Relaxed structures: Pm-3m LaPb3(110) on F-43m VFeSb(110)

2 cells of LaPb3(110) on 3 of VFeSb(110), with [1-10] along [1-1-2]; the film is strained by +1.0% and +1.0% in the plane and −0.7% along its normal. The learned potential PET-MAD placed the film on the substrate, for up to three pairs of terminations. DFT then relaxed up to 6 Å on each side of the interface, with the rest of the substrate held and the rest of the film rigid, and the same atoms of each slab alone.

The interface (33 Fe, 8 La, 24 Pb, 33 Sb and 33 V atoms), relaxed in r2SCAN+rVV10:
131
Lattice="4.0576 5.7383 0 -8.1151 5.7383 0 0 0 48" pbc="T T F"
Sb -0.001 2.68 6.63
Sb -4.058 8.418 6.63
Sb -0.001 8.418 6.63
Fe -2.029 4.205 7.057
Fe 2.029 4.205 7.057
V -4.059 5.588 7.054
V -0.002 5.588 7.054
Fe -2.029 9.943 7.057
V -4.059 11.326 7.054
Fe -0.002 1.352 8.835
V -2.029 2.849 8.755
Fe -4.059 7.09 8.835
Fe -0.002 7.09 8.835
V -6.086 8.587 8.755
V -2.029 8.587 8.755
Sb -6.088 5.712 8.967
Sb -2.03 5.712 8.967
Sb 2.027 5.712 8.967
Sb -0.002 2.826 10.855
Sb -4.059 8.564 10.855
Sb -0.002 8.564 10.855
Fe -2.031 4.268 10.969
Fe 2.027 4.268 10.969
V -4.057 5.696 10.951
V 0.001 5.696 10.951
Fe -2.031 10.006 10.969
V -4.057 11.435 10.951
Fe 0 1.435 12.931
V -2.029 2.869 12.931
V 2.029 2.869 12.931
Sb -6.086 5.738 12.931
Sb -2.029 5.738 12.931
Sb 2.029 5.738 12.931
Fe -4.058 7.173 12.931
Fe 0 7.173 12.931
V -2.029 8.607 12.931
V 0 0 14.96
Sb -4.058 2.869 14.96
Sb 0 2.869 14.96
Fe -6.086 4.304 14.96
Fe -2.029 4.304 14.96
Fe 2.029 4.304 14.96
V -4.058 5.738 14.96
V 0 5.738 14.96
Sb -4.058 8.607 14.96
Fe 0 1.435 16.989
V -2.029 2.869 16.989
V 2.029 2.869 16.989
Sb -6.086 5.738 16.989
Sb -2.029 5.738 16.989
Sb 2.029 5.738 16.989
Fe -4.058 7.173 16.989
Fe 0 7.173 16.989
V -2.029 8.607 16.989
V 0 0 19.018
Sb -4.058 2.869 19.018
Sb 0 2.869 19.018
Fe -6.086 4.304 19.018
Fe -2.029 4.304 19.018
Fe 2.029 4.304 19.018
V -4.058 5.738 19.018
V 0 5.738 19.018
Sb -4.058 8.607 19.018
Fe 0 1.435 21.047
V -2.029 2.869 21.047
V 2.029 2.869 21.047
Sb -6.086 5.738 21.047
Sb -2.029 5.738 21.047
Sb 2.029 5.738 21.047
Fe -4.058 7.173 21.047
Fe 0 7.173 21.047
V -2.029 8.607 21.047
V -4.06 5.734 23.049
Sb -4.054 2.869 23.079
Sb 0.01 2.868 23.082
Fe -2.025 4.299 23.053
Fe 2.026 4.318 23.073
V 0.009 5.739 23.056
V 4.045 5.741 23.072
Sb -4.07 8.614 23.083
Fe -2.025 10.036 23.079
Sb -2.02 5.771 25.034
Fe -0.003 1.409 25.099
V -2.016 2.863 25.115
Sb 2.012 5.744 25.097
Sb -6.073 5.758 25.07
Fe -4.041 7.171 25.11
Fe -0.008 7.181 25.108
V -2.044 8.62 25.129
V 2.021 2.88 25.179
Fe -2.026 4.328 26.998
V -0.016 5.561 27.012
V -4.052 5.715 26.999
V -4.03 11.377 26.971
Fe 2.027 4.257 27.099
Sb -0.036 8.612 27.125
Sb -0.061 2.746 27.247
Fe -6.095 4.494 27.232
Sb -3.966 8.467 27.257
La -6.28 7.153 29.43
Pb 3.178 4.786 29.49
Pb -0.182 6.743 29.552
La -2.304 4.08 29.652
Pb -1.693 9.706 30.237
Pb -3.353 6.977 31.011
Pb -1.288 1.447 31.421
Pb 0.649 4.085 31.418
La -4.333 9.894 32.775
Pb -6.283 6.953 32.88
La -0.381 7.105 32.853
Pb -2.492 4.294 32.962
Pb -1.317 1.339 34.609
Pb -5.375 4.208 34.609
Pb 0.712 4.208 34.609
Pb -3.346 7.077 34.609
La -2.332 4.208 36.338
La -6.389 7.077 36.338
Pb -0.303 7.077 36.338
Pb -4.36 9.947 36.338
Pb -1.301 1.356 38.073
Pb -5.359 4.226 38.073
Pb 0.708 4.198 38.074
Pb -3.349 7.067 38.074
La -0.3 7.08 39.689
La -4.357 9.949 39.689
Pb -2.325 4.211 40.02
Pb -6.382 7.08 40.02
Pb -1.256 1.415 41.412
Pb 0.663 4.14 41.422
Pb -5.314 4.284 41.412
Pb -3.394 7.009 41.422

The strained slab of Pm-3m LaPb3(110) alone (8 La and 24 Pb atoms), relaxed in r2SCAN+rVV10:
32
Lattice="4.0576 5.7383 0 -8.1151 5.7383 0 0 0 25.6" pbc="T T F"
Pb -0.35 7.045 6.79
Pb -4.412 9.914 6.79
La -2.385 4.178 7.233
La -6.444 7.046 7.233
Pb -1.449 1.198 8.472
Pb -5.505 4.067 8.473
Pb 0.738 4.29 8.468
Pb -3.321 7.158 8.471
Pb -2.383 4.179 10.438
Pb -6.44 7.048 10.438
La -0.355 7.048 10.361
La -4.412 9.918 10.361
Pb -1.369 1.31 12.039
Pb -5.427 4.179 12.039
Pb 0.659 4.179 12.039
Pb -3.398 7.048 12.039
La -2.384 4.179 13.767
La -6.441 7.048 13.767
Pb -0.355 7.048 13.767
Pb -4.413 9.917 13.767
Pb -1.353 1.327 15.503
Pb -5.411 4.196 15.503
Pb 0.656 4.168 15.503
Pb -3.402 7.037 15.503
La -0.352 7.051 17.119
La -4.409 9.92 17.119
Pb -2.377 4.181 17.449
Pb -6.435 7.051 17.449
Pb -1.308 1.386 18.842
Pb -5.366 4.255 18.842
Pb 0.611 4.111 18.852
Pb -3.446 6.98 18.852

The interface (33 Fe, 8 La, 24 Pb, 33 Sb and 33 V atoms), relaxed in r2SCAN+rVV10:
131
Lattice="4.0576 5.7383 0 -8.1151 5.7383 0 0 0 50.4" pbc="T T F"
Sb -0.001 2.68 7.526
Sb -4.058 8.418 7.526
Sb -0.001 8.418 7.526
Fe -2.029 4.205 7.952
Fe 2.029 4.205 7.952
V -4.059 5.588 7.95
V -0.002 5.588 7.95
Fe -2.029 9.943 7.952
V -4.059 11.326 7.95
Fe -0.002 1.352 9.731
V -2.029 2.849 9.651
Fe -4.059 7.09 9.731
Fe -0.002 7.09 9.731
V -6.086 8.587 9.651
V -2.029 8.587 9.651
Sb -6.088 5.712 9.863
Sb -2.03 5.712 9.863
Sb 2.027 5.712 9.863
Sb -0.002 2.826 11.751
V -4.057 5.696 11.847
V 0.001 5.696 11.847
Sb -4.059 8.564 11.751
Sb -0.002 8.564 11.751
V -4.057 11.435 11.847
Fe -2.031 4.268 11.865
Fe 2.027 4.268 11.865
Fe -2.031 10.006 11.865
Fe 0 1.435 13.827
V -2.029 2.869 13.827
V 2.029 2.869 13.827
Sb -6.086 5.738 13.827
Sb -2.029 5.738 13.827
Sb 2.029 5.738 13.827
Fe -4.058 7.173 13.827
Fe 0 7.173 13.827
V -2.029 8.607 13.827
V 0 0 15.856
Sb -4.058 2.869 15.856
Sb 0 2.869 15.856
Fe -6.086 4.304 15.856
Fe -2.029 4.304 15.856
Fe 2.029 4.304 15.856
V -4.058 5.738 15.856
V 0 5.738 15.856
Sb -4.058 8.607 15.856
Fe 0 1.435 17.885
V -2.029 2.869 17.885
V 2.029 2.869 17.885
Sb -6.086 5.738 17.885
Sb -2.029 5.738 17.885
Sb 2.029 5.738 17.885
Fe -4.058 7.173 17.885
Fe 0 7.173 17.885
V -2.029 8.607 17.885
V 0 0 19.914
Sb -4.058 2.869 19.914
Sb 0 2.869 19.914
Fe -6.086 4.304 19.914
Fe -2.029 4.304 19.914
Fe 2.029 4.304 19.914
V -4.058 5.738 19.914
V 0 5.738 19.914
Sb -4.058 8.607 19.914
Fe 0 1.435 21.943
V -2.029 2.869 21.943
V 2.029 2.869 21.943
Sb -6.086 5.738 21.943
Sb -2.029 5.738 21.943
Sb 2.029 5.738 21.943
Fe -4.058 7.173 21.943
Fe 0 7.173 21.943
V -2.029 8.607 21.943
V -4.061 5.742 23.95
V -0.015 5.738 23.939
Sb 0.002 2.87 23.98
Fe -6.07 4.327 23.974
Fe -2.035 4.314 23.96
Fe 2.041 4.285 23.951
V -8.093 5.735 23.962
Sb -4.027 8.607 23.987
Sb -0.013 8.611 23.978
Sb -2.042 5.79 25.947
Sb 2.005 5.78 25.895
Fe 0.021 1.383 25.968
V -2.064 2.905 26.006
Sb -6.028 5.755 25.991
Fe -0.009 7.192 26.017
V -6.022 8.628 26.027
Fe -4.047 7.228 26.068
V -2.027 8.639 26.118
V -4.122 11.266 27.768
Fe -2.012 4.308 27.889
V 0.071 5.675 27.875
Sb 0.026 2.842 27.956
Fe 2.033 4.439 28.007
V -4.022 5.639 28.02
Fe -6.039 4.359 28.08
Sb 0.056 8.5 28.181
Sb -4.078 8.51 28.273
Pb -6.583 6.406 29.752
Pb -1.766 5.913 29.893
Pb 2.165 6.176 30.173
Pb -1.823 9.371 30.947
La 0.08 3.443 31.121
La -4.105 6.947 31.553
Pb -3.026 3.735 32.627
Pb -0.903 6.55 32.948
Pb -5.06 9.745 32.885
Pb -7.129 6.517 32.95
Pb 0.097 3.855 34.595
La 2.1 6.774 34.577
La -1.896 9.545 34.588
Pb -3.875 6.623 34.728
Pb -2.937 3.81 36.331
Pb -6.994 6.679 36.331
Pb -0.908 6.679 36.331
Pb -4.966 9.548 36.331
La 0.11 3.821 38.022
La -3.947 6.69 38.022
Pb 2.148 6.694 37.992
Pb -1.91 9.563 37.992
Pb -2.945 3.797 39.749
Pb -7.003 6.666 39.749
Pb -1.01 6.53 39.805
Pb -5.067 9.399 39.805
La 2.148 6.7 41.301
La -1.909 9.569 41.301
Pb 0.133 3.858 41.874
Pb -3.924 6.727 41.874
Pb -0.864 6.748 42.932
Pb -4.921 9.617 42.932

The strained slab of Pm-3m LaPb3(110) alone (8 La and 24 Pb atoms), relaxed in r2SCAN+rVV10:
32
Lattice="4.0576 5.7383 0 -8.1151 5.7383 0 0 0 26.88" pbc="T T F"
Pb -2.961 3.733 6.869
Pb -7.019 6.602 6.869
Pb 2.156 6.67 7.931
Pb -1.901 9.539 7.931
La 0.187 3.874 8.401
La -3.871 6.743 8.401
Pb -2.921 3.778 9.995
Pb -6.979 6.647 9.995
Pb -0.858 6.698 10.046
Pb -4.916 9.567 10.046
Pb 0.195 3.884 11.754
La 2.218 6.743 11.755
Pb -3.862 6.753 11.754
La -1.84 9.612 11.755
Pb -2.88 3.838 13.45
Pb -6.937 6.708 13.45
Pb -0.851 6.708 13.45
Pb -4.908 9.577 13.45
La 0.167 3.85 15.142
La -3.89 6.719 15.142
Pb 2.205 6.723 15.111
Pb -1.852 9.592 15.111
Pb -2.888 3.825 16.868
Pb -0.952 6.559 16.924
Pb -6.945 6.694 16.868
Pb -5.01 9.428 16.924
La 2.206 6.729 18.42
La -1.852 9.598 18.42
Pb 0.191 3.887 18.994
Pb -3.867 6.756 18.994
Pb -0.806 6.777 20.052
Pb -4.864 9.646 20.052

The interface (33 Fe, 8 La, 24 Pb, 33 Sb and 33 V atoms), relaxed in r2SCAN+rVV10:
131
Lattice="4.0576 5.7383 0 -8.1151 5.7383 0 0 0 48" pbc="T T F"
Sb -0.001 2.68 6.545
Sb -4.058 8.418 6.545
Sb -0.001 8.418 6.545
Fe -2.029 4.205 6.971
Fe 2.029 4.205 6.971
V -4.059 5.588 6.969
V -0.002 5.588 6.969
Fe -2.029 9.943 6.971
V -4.059 11.326 6.969
Fe -0.002 1.352 8.75
V -2.029 2.849 8.67
Fe -4.059 7.09 8.75
Fe -0.002 7.09 8.75
V -6.086 8.587 8.67
V -2.029 8.587 8.67
Sb -6.088 5.712 8.882
Sb -2.03 5.712 8.882
Sb 2.027 5.712 8.882
Sb -0.002 2.826 10.77
Sb -4.059 8.564 10.77
Sb -0.002 8.564 10.77
Fe -2.031 4.268 10.883
Fe 2.027 4.268 10.883
V -4.057 5.696 10.866
V 0.001 5.696 10.866
Fe -2.031 10.006 10.883
V -4.057 11.435 10.866
Fe 0 1.435 12.846
V -2.029 2.869 12.846
V 2.029 2.869 12.846
Sb -6.086 5.738 12.846
Sb -2.029 5.738 12.846
Sb 2.029 5.738 12.846
Fe -4.058 7.173 12.846
Fe 0 7.173 12.846
V -2.029 8.607 12.846
V 0 0 14.875
Sb -4.058 2.869 14.875
Sb 0 2.869 14.875
Fe -6.086 4.304 14.875
Fe -2.029 4.304 14.875
Fe 2.029 4.304 14.875
V -4.058 5.738 14.875
V 0 5.738 14.875
Sb -4.058 8.607 14.875
Fe 0 1.435 16.904
V -2.029 2.869 16.904
V 2.029 2.869 16.904
Sb -6.086 5.738 16.904
Sb -2.029 5.738 16.904
Sb 2.029 5.738 16.904
Fe -4.058 7.173 16.904
Fe 0 7.173 16.904
V -2.029 8.607 16.904
V 0 0 18.932
Sb -4.058 2.869 18.932
Sb 0 2.869 18.932
Fe -6.086 4.304 18.932
Fe -2.029 4.304 18.932
Fe 2.029 4.304 18.932
V -4.058 5.738 18.932
V 0 5.738 18.932
Sb -4.058 8.607 18.932
Fe 0 1.435 20.961
V -2.029 2.869 20.961
V 2.029 2.869 20.961
Sb -6.086 5.738 20.961
Sb -2.029 5.738 20.961
Sb 2.029 5.738 20.961
Fe -4.058 7.173 20.961
Fe 0 7.173 20.961
V -2.029 8.607 20.961
Sb -4.054 2.875 22.993
Sb 0.007 2.881 22.995
Fe -2.027 4.313 22.998
Fe 2.035 4.316 22.985
V -4.04 5.741 22.97
V -0.001 5.749 22.984
V 4.044 5.743 22.967
Sb -4.066 8.61 22.991
Fe -2.032 10.038 22.966
Sb -6.08 5.802 24.916
Fe -0.012 1.454 25.023
Sb -2.016 5.759 25.011
Sb 2.03 5.754 24.992
Fe -4.044 7.174 25.022
Fe 0.022 7.158 25.001
V -2.052 8.65 25.017
V -2.019 2.886 25.064
V 2.031 2.899 25.08
Fe -6.098 4.399 26.901
V -4.048 11.327 26.875
Fe 2.031 4.328 27.029
V 0.037 5.607 26.982
V -4.067 5.706 26.964
Sb -0.045 8.565 27.017
Sb -0.018 2.773 27.149
Fe -2.013 4.409 27.101
Sb -3.988 8.484 27.155
Pb -6.328 6.34 28.903
Pb -1.603 6.476 29.11
Pb 3.051 4.779 29.46
Pb -3.399 3.93 29.689
La 0.068 3.629 30.298
Pb 1.627 6.965 31.091
Pb -2.213 9.777 31.139
La -4.176 7.049 31.224
Pb 0.761 1.182 32.741
Pb 2.743 4.099 32.865
Pb -3.042 4.217 32.947
Pb -1.091 6.953 32.854
Pb -0.149 4.164 34.587
Pb -4.207 7.033 34.587
La 1.879 7.033 34.587
La -2.178 9.902 34.587
Pb 0.865 1.295 36.315
Pb -3.192 4.164 36.315
Pb 2.894 4.164 36.315
Pb -1.164 7.033 36.315
Pb 1.883 7.03 37.882
Pb -2.174 9.899 37.882
La -0.153 4.166 37.983
La -4.211 7.035 37.983
Pb 0.954 1.42 39.904
Pb 2.805 4.038 39.9
Pb -3.103 4.289 39.904
Pb -1.252 6.908 39.9
La 1.876 7.033 41.075
La -2.181 9.902 41.075
Pb -0.141 4.165 41.61
Pb -4.198 7.034 41.61

The strained slab of Pm-3m LaPb3(110) alone (8 La and 24 Pb atoms), relaxed in r2SCAN+rVV10:
32
Lattice="4.0576 5.7383 0 -8.1151 5.7383 0 0 0 25.6" pbc="T T F"
Pb 0.755 1.172 6.761
Pb -3.302 4.041 6.761
Pb 2.97 4.316 6.759
Pb -1.087 7.185 6.759
Pb 1.861 7.047 8.236
Pb -2.196 9.916 8.236
La -0.166 4.176 8.464
La -4.223 7.046 8.464
Pb 0.846 1.304 10.122
Pb -3.212 4.173 10.122
Pb 2.877 4.177 10.121
Pb -1.18 7.046 10.121
Pb -0.168 4.174 11.831
Pb -4.226 7.043 11.831
La 1.861 7.043 11.831
La -2.197 9.912 11.831
Pb 0.846 1.305 13.559
Pb -3.212 4.174 13.559
Pb 2.875 4.174 13.559
Pb -1.183 7.043 13.559
Pb 1.864 7.04 15.126
Pb -2.193 9.909 15.126
La -0.172 4.175 15.227
La -4.23 7.045 15.227
Pb 0.935 1.429 17.148
Pb 2.787 4.048 17.145
Pb -3.122 4.298 17.148
Pb -1.271 6.917 17.145
La 1.857 7.043 18.32
La -2.2 9.912 18.32
Pb -0.16 4.175 18.855
Pb -4.217 7.044 18.855
